Relaxed structures: β-Al1.5Ga0.5O3/β-Al1.5In0.5O3 on β-Al0.75Ga1.25O3(001)

Each layer is strained to the substrate's lattice, and an alloy is one ordered cell. In a superlattice, the layers' middles were held while the interfaces relaxed.

A superlattice of the two layers (Al30Ga5In5O60), relaxed in r2SCAN:
100
Lattice="12.086 0 0 0 2.991 0 5.4434 0 27.9103" pbc="T T T"
O 1.69 0 0.542
O 7.879 1.496 0.632
Al 10.747 0 1.108
Ga 4.695 1.496 1.203
O 5.743 0 1.429
O 11.65 1.496 1.401
Al 7.597 0 1.75
Al 1.423 1.496 1.663
O 9.423 0 2.353
O 3.249 1.496 2.372
O 1.265 0 3.083
O 7.427 1.496 3.094
Al 3.089 0 3.714
Al 9.264 1.496 3.743
O 4.963 0 4.004
O 11.115 1.496 4.05
Al 12.03 0 4.325
Ga 6.001 1.496 4.312
O 2.818 1.496 4.825
O 8.965 0 4.858
O 12.405 0 6.045
O 6.466 1.496 6.078
Al 9.34 0 6.578
Ga 3.283 1.496 6.591
O 4.317 0 6.886
O 10.255 1.496 6.859
Al 6.173 0 7.188
Al 12.115 1.496 7.162
O 8.012 0 7.806
O 1.862 1.496 7.816
O 11.957 0 8.548
O 6.021 1.496 8.539
Al 13.795 0 9.167
Al 7.854 1.496 9.193
O 3.566 0 9.469
O 9.714 1.496 9.496
Al 10.62 0 9.772
Ga 4.614 1.496 9.788
O 7.55 0 10.312
O 13.526 1.496 10.268
O 10.962 0 11.488
O 5.082 1.496 11.569
Al 7.917 0 12.043
Ga 14.056 1.496 11.999
O 8.815 1.496 12.3
O 2.964 0 12.399
Al 10.654 1.496 12.597
Al 4.835 0 12.712
O 12.575 1.496 13.123
O 6.647 0 13.331
O 10.453 0 13.963
O 4.699 1.496 14.074
In 12.534 0 14.662
Al 6.516 1.496 14.757
O 8.346 1.496 15.036
O 14.619 0 15.113
Al 9.249 0 15.317
Al 3.444 1.496 15.339
O 6.241 0 15.902
O 12.039 1.496 15.99
O 3.914 1.496 17.012
O 9.62 0 17.052
Al 12.557 1.496 17.62
Al 6.632 0 17.663
O 13.432 0 17.927
O 7.53 1.496 17.917
Al 9.345 1.496 18.186
In 15.535 0 18.38
O 11.214 1.496 18.751
O 5.5 0 19.084
O 9.154 0 19.599
O 15.526 1.496 19.932
In 11.206 0 20.303
Al 5.31 1.496 20.497
O 13.308 0 20.755
O 7.124 1.496 20.766
Al 8.011 0 21.012
Al 14.19 1.496 21.079
O 5.02 0 21.635
O 10.799 1.496 21.67
O 14.686 1.496 22.726
O 8.379 0 22.76
Al 11.294 1.496 23.317
Al 5.388 0 23.383
O 12.173 0 23.634
O 6.276 1.496 23.637
Al 8.098 1.496 23.903
In 14.258 0 24.096
O 9.967 1.496 24.476
O 16.323 0 24.781
O 7.911 0 25.31
O 14.262 1.496 25.655
In 9.971 0 26.04
Al 16.137 1.496 26.163
O 12.078 0 26.481
O 5.864 1.496 26.468
Al 6.761 0 26.705
Al 12.946 1.496 26.847
O 15.829 0 27.295
O 9.535 1.496 27.403
